Relaxed surfaces of VZn2O4 (Imma)

Miller indices refer to the conventional cell with roughly a = 6.0 Å, b = 5.9 Å, c = 8.3 Å. A slab's termination, or an adsorbate's site, needn't be the most stable one. Unless it was free, the lattice is the bulk crystal's, which may come from another functional.

A (001) slab (32 O, 8 V and 16 Zn atoms), relaxed in RPBE:
56
Lattice="5.9905 0 0 0 12.1512 0 0 0 23.2072" pbc="T T F"
O 4.491 1.621 7.119
O 4.494 4.459 7.109
O 4.495 7.697 7.119
O 4.492 10.535 7.109
V 4.494 3.044 8.009
V 4.492 9.119 8.009
Zn 4.492 -0.001 8.34
Zn 4.493 6.075 8.34
O 3.021 3.048 9.123
O 5.968 3.045 9.121
O 3.017 9.12 9.121
O 5.964 9.124 9.123
Zn 1.497 1.511 9.441
Zn 1.498 4.575 9.425
Zn 1.498 7.587 9.441
Zn 1.497 10.651 9.425
O 0.085 0 9.545
O 2.906 0.003 9.54
O 0.089 6.079 9.54
O 2.911 6.075 9.545
Zn 4.492 3.029 10.709
Zn 4.494 9.105 10.709
O 1.496 1.398 11.528
O 1.491 4.699 11.547
O 1.499 7.473 11.528
O 1.504 10.774 11.547
V 2.994 6.071 11.606
V 5.99 6.072 11.606
V 0.001 12.147 11.606
V 2.996 12.147 11.606
O 4.489 1.368 11.665
O 4.488 4.669 11.685
O 4.497 7.444 11.665
O 4.497 10.745 11.685
Zn 1.497 3.038 12.503
Zn 1.498 9.114 12.503
O 3.079 6.068 13.669
O 5.9 6.065 13.673
O 3.086 12.14 13.673
O 5.907 12.143 13.669
Zn 4.495 1.492 13.787
Zn 4.492 4.556 13.772
Zn 4.491 7.568 13.787
Zn 4.493 10.632 13.772
O 0.027 3.021 14.087
O 2.975 3.02 14.094
O 0.021 9.096 14.094
O 2.968 9.097 14.087
Zn 1.495 6.068 14.873
Zn 1.501 12.143 14.873
V 1.497 3.024 15.204
V 1.498 9.099 15.204
O 1.49 1.608 16.104
O 1.493 4.446 16.094
O 1.505 7.684 16.104
O 1.502 10.522 16.094

A (001) slab with N added as an adsorbate (1 N, 32 O, 8 V and 16 Zn atoms, net moment 0.3 μB), relaxed in RPBE with the first 34 atoms held:
57
Lattice="5.9905 0 0 0 12.1512 0 0 0 23.2072" pbc="T T F"
O 4.491 1.621 5.869
O 4.494 4.459 5.859
O 4.495 7.697 5.869
O 4.492 10.535 5.859
V 4.494 3.044 6.759
V 4.492 9.119 6.759
Zn 4.492 -0.001 7.09
Zn 4.493 6.075 7.09
O 3.021 3.048 7.873
O 5.968 3.045 7.871
O 3.017 9.12 7.871
O 5.964 9.124 7.873
Zn 1.497 1.511 8.191
Zn 1.498 4.575 8.175
Zn 1.498 7.587 8.191
Zn 1.497 10.651 8.175
O 0.085 0 8.295
O 2.906 0.003 8.29
O 0.089 6.079 8.29
O 2.911 6.075 8.295
Zn 4.492 3.029 9.459
Zn 4.494 9.105 9.459
O 1.496 1.398 10.278
O 1.491 4.699 10.297
O 1.499 7.473 10.278
O 1.504 10.774 10.297
O 4.489 1.368 10.415
O 4.488 4.669 10.435
V 2.994 6.071 10.356
V 5.99 6.072 10.356
O 4.497 7.444 10.415
O 4.497 10.745 10.435
V 0.001 12.147 10.356
V 2.996 12.147 10.356
Zn 1.433 3.012 11.314
Zn 1.437 9.141 11.305
O 0.13 0.011 11.98
O 2.895 0.007 12.056
O 5.924 6.073 12.347
O 3.113 6.074 12.414
Zn 4.503 4.512 12.516
Zn 4.504 7.623 12.523
O 0.057 3.139 12.898
O 0.045 9.012 12.892
O 2.925 3.009 12.985
O 2.924 9.13 12.965
Zn 3.911 1.353 13.435
Zn 3.958 10.771 13.387
Zn 1.496 6.076 13.592
V 1.408 3.083 14.068
V 1.408 9.068 14.056
N 4.438 12.128 14.604
Zn 0.301 0.002 14.884
O 1.448 4.538 14.9
O 1.446 7.617 14.896
O 1.315 10.426 15.04
O 1.309 1.724 15.057

A (001) slab with N added as an adsorbate (1 N, 32 O, 8 V and 16 Zn atoms, net moment 0.3 μB), relaxed in RPBE with the first 34 atoms held:
57
Lattice="5.9905 0 0 0 12.1512 0 0 0 23.2072" pbc="T T F"
O 4.491 1.621 5.869
O 4.494 4.459 5.859
O 4.495 7.697 5.869
O 4.492 10.535 5.859
V 4.494 3.044 6.759
V 4.492 9.119 6.759
Zn 4.492 -0.001 7.09
Zn 4.493 6.075 7.09
O 3.021 3.048 7.873
O 5.968 3.045 7.871
O 3.017 9.12 7.871
O 5.964 9.124 7.873
Zn 1.497 1.511 8.191
Zn 1.498 4.575 8.175
Zn 1.498 7.587 8.191
Zn 1.497 10.651 8.175
O 0.085 0 8.295
O 2.906 0.003 8.29
O 0.089 6.079 8.29
O 2.911 6.075 8.295
Zn 4.492 3.029 9.459
Zn 4.494 9.105 9.459
O 1.496 1.398 10.278
O 1.491 4.699 10.297
O 1.499 7.473 10.278
O 1.504 10.774 10.297
O 4.489 1.368 10.415
O 4.488 4.669 10.435
V 2.994 6.071 10.356
V 5.99 6.072 10.356
O 4.497 7.444 10.415
O 4.497 10.745 10.435
V 0.001 12.147 10.356
V 2.996 12.147 10.356
Zn 1.536 9.107 11.245
Zn 1.601 3.061 11.56
O 2.89 6.194 12.114
O 2.965 11.995 12.101
O 0.008 6.336 12.2
O 5.904 0.075 12.325
Zn 4.571 1.742 12.455
Zn 4.45 7.507 12.513
Zn 4.678 10.631 12.53
O 5.974 3.071 12.75
O 3.283 9.13 12.823
O 0.303 9.288 12.822
O 2.839 2.377 12.973
Zn 1.605 0.547 13.561
Zn 1.366 6.126 13.683
V 1.761 9.29 13.92
V 0.276 3.202 14.539
Zn 3.047 3.581 14.629
N 1.416 4.542 14.747
O 1.825 10.731 14.737
O 1.664 7.869 14.808
O 0.94 1.67 15.015
O 4.762 3.527 15.319
